Relaxed structures from a DFT study of gaseous SnCl2(PMe3); name: dichloro(trimethylphosphine)tin

They can include metastable forms and fragments. An ion may have rearranged or come apart. Learned potentials proposed many of the starting structures.

The neutral form of SnCl2(PMe3) (3 C, 2 Cl, 9 H, 1 P and 1 Sn atoms, singlet), relaxed in ωB97X-D3(BJ):
16
pbc="F F F"
Sn 2.459 -0.473 1.229
Cl 2.765 1.833 0.552
Cl 1.074 -0.113 3.186
C 0.341 -0.059 -1.833
P 0.169 -0.188 -0.033
C -0.99 -1.55 0.264
C -0.709 1.307 0.473
H 1.013 0.783 -2.056
H -0.631 0.11 -2.32
H 0.791 -0.98 -2.231
H -1.147 -1.636 1.35
H -1.955 -1.373 -0.234
H -0.559 -2.493 -0.103
H -0.07 2.176 0.263
H -1.666 1.397 -0.064
H -0.883 1.26 1.557

The cation of SnCl2(PMe3) (3 C, 2 Cl, 9 H, 1 P and 1 Sn atoms, charge +1, doublet), relaxed in ωB97X-D3(BJ):
16
pbc="F F F"
Sn 2.224 -0.001 1.234
Cl 1.304 -0.152 3.337
Cl 2.898 -2.087 0.535
C 0.373 0.146 -1.854
P 0.058 0.165 -0.086
C -0.91 -1.281 0.363
C -0.842 1.652 0.369
H 0.945 1.038 -2.147
H -0.584 0.136 -2.398
H 0.947 -0.756 -2.114
H -1.096 -1.276 1.447
H -1.87 -1.262 -0.176
H -0.355 -2.192 0.096
H -0.272 2.545 0.075
H -1.819 1.662 -0.139
H -1 1.663 1.458

The anion of SnCl2(PMe3) (3 C, 2 Cl, 9 H, 1 P and 1 Sn atoms, charge -1, doublet), relaxed in ωB97X-D3(BJ):
16
pbc="F F F"
Sn -0.178 -1.656 2.332
Cl 2.405 -2.163 1.807
Cl -2.759 -0.416 1.891
C -0.351 1.612 0.492
P 0.001 -0.149 0.199
C -1.147 -0.597 -1.14
C 1.608 -0.1 -0.653
H -0.326 2.186 -0.449
H -1.344 1.679 0.96
H 0.401 2.011 1.189
H -2.163 -0.595 -0.721
H -0.905 -1.612 -1.488
H -1.072 0.111 -1.982
H 1.888 -1.119 -0.954
H 1.563 0.564 -1.532
H 2.379 0.243 0.05

The neutral form of SnCl(PMe3) (3 C, 1 Cl, 9 H, 1 P and 1 Sn atoms, doublet), relaxed in ωB97X-D3(BJ):
15
pbc="F F F"
Sn -0.239 -1.397 2.59
Cl 2.069 -1.89 1.945
C -1.722 0.724 -0.141
P -0.183 -0.121 0.33
C 0.207 -1.192 -1.08
C 1.088 1.171 0.275
H -2.537 -0.012 -0.213
H -1.987 1.46 0.632
H -1.615 1.238 -1.108
H -0.595 -1.934 -1.204
H 1.142 -1.723 -0.856
H 0.318 -0.609 -2.007
H 1.152 1.628 -0.724
H 0.851 1.944 1.021
H 2.051 0.713 0.541

The cation of SnCl(PMe3) (3 C, 1 Cl, 9 H, 1 P and 1 Sn atoms, charge +1, singlet), relaxed in ωB97X-D3(BJ):
15
pbc="F F F"
Sn -1.145 1.519 2.214
Cl 0.712 0.654 3.316
C -0.138 -1.56 0.495
P -0.242 0.201 0.114
C -1.24 0.37 -1.381
C 1.427 0.757 -0.287
H -1.141 -1.967 0.688
H 0.488 -1.705 1.387
H 0.308 -2.098 -0.355
H -0.793 -0.21 -2.203
H -1.294 1.427 -1.68
H -2.259 0.001 -1.198
H 1.831 0.154 -1.115
H 1.413 1.814 -0.59
H 2.073 0.643 0.596

The anion of SnCl(PMe3) (3 C, 1 Cl, 9 H, 1 P and 1 Sn atoms, charge -1, triplet), relaxed in ωB97X-D3(BJ):
15
pbc="F F F"
Sn -1.73 -0.532 -3.875
Cl 0.139 -1.594 -2.546
C -0.962 1.293 0.078
P 0.176 0.555 1.317
C 1.71 0.456 0.306
C -0.368 -1.2 1.228
H -0.674 2.339 -0.109
H -0.952 0.742 -0.876
H -1.989 1.293 0.476
H 2.092 1.474 0.127
H 2.481 -0.102 0.86
H 1.524 -0.039 -0.661
H -1.376 -1.291 1.664
H -0.385 -1.565 0.189
H 0.315 -1.827 1.823
